Relaxed crystal structures

Sr2Rh12As7 (P-6), relaxed in r2SCAN:
{"group": "P-6", "cell": {"a": 9.988, "c": 3.91}, "sites": [["Sr", "1a", 0, 0, 0], ["Sr", "1d", "1/3", "2/3", 0.5], ["Rh", "3j", 0.1075, 0.3935, 0], ["Rh", "3j", 0.3961, 0.2157, 0], ["Rh", "3k", 0.0506, 0.7745, 0.5], ["Rh", "3k", 0.5248, 0.0792, 0.5], ["As", "1e", "2/3", "1/3", 0], ["As", "3j", 0.0694, 0.6211, 0], ["As", "3k", 0.266, 0.0437, 0.5]]}

Sr2Rh12Si7 (P-6), relaxed in r2SCAN:
{"group": "P-6", "cell": {"a": 9.698, "c": 3.885}, "sites": [["Sr", "1a", 0, 0, 0], ["Sr", "1d", "1/3", "2/3", 0.5], ["Rh", "3j", 0.1047, 0.3969, 0], ["Rh", "3j", 0.3935, 0.2105, 0], ["Rh", "3k", 0.0513, 0.7705, 0.5], ["Rh", "3k", 0.5442, 0.1096, 0.5], ["Si", "1e", "2/3", "1/3", 0], ["Si", "3j", 0.0632, 0.6236, 0], ["Si", "3k", 0.275, 0.0412, 0.5]]}

Er2Rh12Ge7 (P-6), relaxed in r2SCAN:
{"group": "P-6", "cell": {"a": 9.856, "c": 3.863}, "sites": [["Er", "1a", 0, 0, 0], ["Er", "1d", "1/3", "2/3", 0.5], ["Rh", "3j", 0.1119, 0.398, 0], ["Rh", "3j", 0.3907, 0.2089, 0], ["Rh", "3k", 0.0486, 0.7743, 0.5], ["Rh", "3k", 0.5322, 0.0893, 0.5], ["Ge", "1e", "2/3", "1/3", 0], ["Ge", "3j", 0.0686, 0.6189, 0], ["Ge", "3k", 0.2617, 0.0417, 0.5]]}

Sr2Rh12Sn7 (P-6), relaxed in r2SCAN:
{"group": "P-6", "cell": {"a": 10.313, "c": 4.231}, "sites": [["Sr", "1a", 0, 0, 0], ["Sr", "1d", "1/3", "2/3", 0.5], ["Rh", "3j", 0.1263, 0.386, 0], ["Rh", "3j", 0.3827, 0.1956, 0], ["Rh", "3k", 0.0355, 0.7546, 0.5], ["Rh", "3k", 0.5642, 0.133, 0.5], ["Sn", "1e", "2/3", "1/3", 0], ["Sn", "3j", 0.0476, 0.5923, 0], ["Sn", "3k", 0.2694, 0.0299, 0.5]]}

Sr2Rh12Bi7 (P-6), relaxed in r2SCAN:
{"group": "P-6", "cell": {"a": 10.661, "c": 4.249}, "sites": [["Sr", "1a", 0, 0, 0], ["Sr", "1d", "1/3", "2/3", 0.5], ["Rh", "3j", 0.1237, 0.3892, 0], ["Rh", "3j", 0.3844, 0.2, 0], ["Rh", "3k", 0.0356, 0.758, 0.5], ["Rh", "3k", 0.5497, 0.1228, 0.5], ["Bi", "1e", "2/3", "1/3", 0], ["Bi", "3j", 0.0551, 0.6004, 0], ["Bi", "3k", 0.2631, 0.0305, 0.5]]}

Sr2Rh12Sn7 (P-6), relaxed in PBEsol:
{"group": "P-6", "cell": {"a": 10.213, "c": 4.231}, "sites": [["Sr", "1a", 0, 0, 0], ["Sr", "1d", "1/3", "2/3", 0.5], ["Rh", "3j", 0.1313, 0.3817, 0], ["Rh", "3j", 0.3814, 0.1946, 0], ["Rh", "3k", 0.0335, 0.751, 0.5], ["Rh", "3k", 0.5679, 0.1368, 0.5], ["Sn", "1e", "2/3", "1/3", 0], ["Sn", "3j", 0.0453, 0.5835, 0], ["Sn", "3k", 0.2693, 0.0282, 0.5]]}
